Relaxed structures: Pnnm RuP2(101) on I-42d CdSnAs2(100)

2 cells of RuP2(101) on 1 of CdSnAs2(100), with [010] along [010]; the film is strained by +3.9% and +2.2% in the plane and −0.6% along its normal. The learned potential PET-MAD placed the film on the substrate, for up to three pairs of terminations. DFT then relaxed up to 6 Å on each side of the interface, with the rest of the substrate held and the rest of the film rigid, and the same atoms of each slab alone.

The interface (32 As, 16 Cd, 72 P, 36 Ru and 16 Sn atoms), relaxed in r2SCAN+rVV10:
172
Lattice="6.1211 0 0 0 11.989 0 0 0 60.48" pbc="T T F"
As 5.055 0.548 7.31
As 0.711 10.831 7.432
Sn 5.608 8.914 8.935
Sn 2.974 11.752 8.895
Cd 5.687 2.386 9.079
Cd 3.647 6.797 9.294
As 4.612 4.514 10.308
As 1.381 7.628 10.32
As 1.674 1.538 10.357
As 4.464 10.509 10.657
Cd 0.074 0.067 11.916
Sn 3.084 3.046 11.923
Sn 0.055 5.991 11.89
Cd 2.955 8.915 12.016
As 1.53 4.496 13.433
As 4.563 1.499 13.461
As 4.618 7.493 13.461
As 1.53 10.49 13.488
Sn 3.061 0 14.991
Cd 0 2.997 14.991
Cd 3.061 5.995 14.991
Sn 0 8.992 14.991
As 1.558 1.499 16.521
As 4.591 4.496 16.549
As 1.503 7.493 16.521
As 4.591 10.49 16.494
Cd 0 0 18.052
Sn 3.061 2.997 18.052
Sn 0 5.995 18.052
Cd 3.061 8.992 18.052
As 4.563 1.499 19.582
As 1.53 4.496 19.554
As 4.618 7.493 19.582
As 1.53 10.49 19.609
Sn 3.061 0 21.112
Cd 0 2.997 21.112
Cd 3.061 5.995 21.112
Sn 0 8.992 21.112
As 1.558 1.499 22.642
As 1.503 7.493 22.642
As 4.591 10.49 22.615
As 4.591 4.496 22.67
Cd 0 0 24.173
Sn 3.061 2.997 24.173
Sn 0 5.995 24.173
Cd 3.061 8.992 24.173
As 4.563 1.499 25.703
As 1.53 4.496 25.675
As 4.618 7.493 25.703
As 1.53 10.49 25.73
Cd 0.19 2.815 27.215
Cd 2.951 6.106 27.205
Sn 3.086 11.968 27.24
Sn 6.072 9.06 27.255
As 4.468 4.271 28.364
As 1.626 7.777 28.804
As 1.732 1.455 28.884
As 4.516 10.495 28.88
Sn 5.973 6.031 29.572
Cd 0.347 11.708 30.295
Sn 3.49 2.876 30.397
Cd 2.685 9.563 30.787
As 1.315 4.301 30.896
As 3.902 6.826 30.899
P 0.342 3.026 32.559
P 5.001 0.089 32.737
P 4.959 5.966 32.729
P 0.286 9.04 32.761
Ru 4.212 2.269 32.93
Ru 4.25 8.288 33.001
Ru 1.036 11.24 32.97
Ru 1.128 5.256 33.126
P 1.92 1.474 33.183
P 3.416 10.504 33.245
P 1.879 7.489 33.268
P 3.375 4.518 33.397
P 4.973 1.518 35.074
P 0.368 4.494 35.113
P 4.96 7.517 35.083
P 0.348 10.512 35.092
Ru 1.138 0.783 35.431
Ru 4.193 3.737 35.471
Ru 1.121 6.808 35.494
Ru 4.172 9.786 35.462
P 3.41 0.038 35.849
P 1.916 3.014 35.859
P 3.402 6.029 35.869
P 1.909 9.026 35.858
P 0.365 5.973 37.549
P 0.365 11.968 37.549
P 4.965 2.988 37.555
P 4.965 8.983 37.555
Ru 1.133 2.248 37.955
Ru 4.192 5.245 37.955
Ru 1.133 8.242 37.955
Ru 4.192 11.239 37.955
P 3.42 1.501 38.353
P 1.907 4.512 38.359
P 3.42 7.495 38.353
P 1.907 10.506 38.359
P 0.365 1.433 40.048
P 0.365 7.427 40.048
P 4.965 4.442 40.053
P 4.965 10.437 40.053
Ru 4.192 0.705 40.453
Ru 1.133 3.702 40.453
Ru 4.192 6.699 40.453
Ru 1.133 9.696 40.453
P 3.42 2.955 40.852
P 1.907 5.966 40.857
P 3.42 8.95 40.852
P 1.907 11.96 40.857
P 0.365 2.887 42.546
P 0.365 8.882 42.546
P 4.965 5.897 42.552
P 4.965 11.891 42.552
Ru 4.192 2.159 42.951
Ru 1.133 5.156 42.951
Ru 4.192 8.153 42.951
Ru 1.133 11.15 42.951
P 1.907 1.425 43.356
P 3.42 4.409 43.35
P 1.907 7.42 43.356
P 3.42 10.404 43.35
P 0.365 4.341 45.044
P 0.365 10.336 45.044
P 4.965 1.356 45.05
P 4.965 7.351 45.05
Ru 1.133 0.616 45.449
Ru 4.192 3.613 45.45
Ru 1.133 6.61 45.449
Ru 4.192 9.607 45.45
P 3.42 5.864 45.848
P 3.42 11.858 45.848
P 1.907 2.88 45.854
P 1.907 8.874 45.854
P 4.965 2.811 47.548
P 0.365 5.795 47.543
P 4.965 8.805 47.548
P 0.365 11.79 47.543
Ru 1.133 2.07 47.948
Ru 4.192 5.067 47.948
Ru 1.133 8.064 47.948
Ru 4.192 11.062 47.948
P 3.42 1.323 48.347
P 3.42 7.318 48.347
P 1.907 4.334 48.352
P 1.907 10.328 48.352
P 0.342 1.292 50.038
P 4.985 4.292 50.043
P 0.342 7.286 50.038
P 4.985 10.286 50.043
Ru 4.209 0.54 50.418
Ru 1.118 3.538 50.417
Ru 4.209 6.535 50.418
Ru 1.118 9.533 50.417
P 3.429 2.812 50.826
P 1.897 5.809 50.828
P 3.429 8.807 50.826
P 1.897 11.804 50.828
P 0.365 2.805 52.699
P 4.965 5.804 52.7
P 0.365 8.8 52.699
P 4.965 11.798 52.7
Ru 4.105 2.063 52.825
Ru 1.222 5.059 52.826
Ru 4.105 8.058 52.825
Ru 1.222 11.054 52.826
P 1.957 1.265 53.166
P 3.372 4.267 53.18
P 1.957 7.259 53.166
P 3.372 10.261 53.18

The strained slab of Pnnm RuP2(101) alone (72 P and 36 Ru atoms), relaxed in r2SCAN+rVV10:
108
Lattice="6.1211 0 0 0 11.989 0 0 0 33.6" pbc="T T F"
P 5.05 0.004 6.565
P 0.343 3 6.564
P 5.05 5.998 6.565
P 0.342 8.994 6.565
Ru 4.329 2.211 6.893
Ru 1.062 5.208 6.893
Ru 4.329 8.205 6.893
Ru 1.062 11.202 6.893
P 1.947 1.462 7.088
P 3.445 4.46 7.087
P 1.947 7.457 7.088
P 3.445 10.454 7.087
P 5.009 1.519 8.931
P 0.382 4.513 8.929
P 5.009 7.513 8.931
P 0.382 10.508 8.929
Ru 1.178 0.796 9.306
Ru 4.213 3.795 9.306
Ru 1.178 6.791 9.306
Ru 4.213 9.79 9.306
P 3.444 0.037 9.702
P 1.947 3.034 9.704
P 3.444 6.032 9.702
P 1.947 9.029 9.704
P 4.996 2.989 11.398
P 0.397 5.974 11.392
P 4.996 8.983 11.398
P 0.397 11.968 11.392
Ru 1.165 2.248 11.797
Ru 4.224 5.245 11.797
Ru 1.165 8.242 11.797
Ru 4.224 11.24 11.797
P 3.452 1.501 12.196
P 1.938 4.512 12.201
P 3.452 7.496 12.196
P 1.938 10.506 12.201
P 0.397 1.433 13.89
P 4.996 4.443 13.896
P 0.397 7.428 13.89
P 4.996 10.437 13.896
Ru 4.224 0.705 14.295
Ru 1.165 3.702 14.295
Ru 4.224 6.699 14.295
Ru 1.165 9.697 14.295
P 3.452 2.956 14.694
P 1.938 5.966 14.7
P 3.452 8.95 14.694
P 1.938 11.961 14.7
P 0.397 2.888 16.389
P 4.996 5.897 16.394
P 0.397 8.882 16.389
P 4.996 11.892 16.394
Ru 4.224 2.159 16.794
Ru 1.165 5.156 16.794
Ru 4.224 8.154 16.794
Ru 1.165 11.151 16.794
P 1.938 1.426 17.198
P 3.452 4.41 17.192
P 1.938 7.42 17.198
P 3.452 10.404 17.192
P 4.996 1.357 18.892
P 0.397 4.342 18.887
P 4.996 7.351 18.892
P 0.397 10.336 18.887
Ru 1.165 0.616 19.292
Ru 4.224 3.613 19.292
Ru 1.165 6.611 19.292
Ru 4.224 9.608 19.292
P 1.938 2.88 19.696
P 3.452 5.864 19.691
P 1.938 8.875 19.696
P 3.452 11.858 19.691
P 4.996 2.811 21.391
P 0.397 5.796 21.385
P 4.996 8.805 21.391
P 0.397 11.79 21.385
Ru 1.165 2.07 21.79
Ru 4.224 5.067 21.79
Ru 1.165 8.065 21.79
Ru 4.224 11.062 21.79
P 3.452 1.324 22.189
P 1.938 4.334 22.195
P 3.452 7.318 22.189
P 1.938 10.329 22.195
P 0.374 1.292 23.88
P 5.017 4.292 23.885
P 0.374 7.287 23.88
P 5.017 10.286 23.885
Ru 4.241 0.541 24.26
Ru 1.15 3.539 24.259
Ru 4.241 6.535 24.26
Ru 1.15 9.533 24.259
P 3.461 2.813 24.668
P 1.929 5.809 24.671
P 3.461 8.807 24.668
P 1.929 11.804 24.671
P 0.397 2.805 26.542
P 4.997 5.804 26.543
P 0.397 8.8 26.542
P 4.997 11.799 26.543
Ru 4.136 2.064 26.668
Ru 1.253 5.059 26.668
Ru 4.136 8.058 26.668
Ru 1.253 11.054 26.668
P 1.988 1.265 27.009
P 3.404 4.267 27.022
P 1.988 7.26 27.009
P 3.404 10.262 27.022
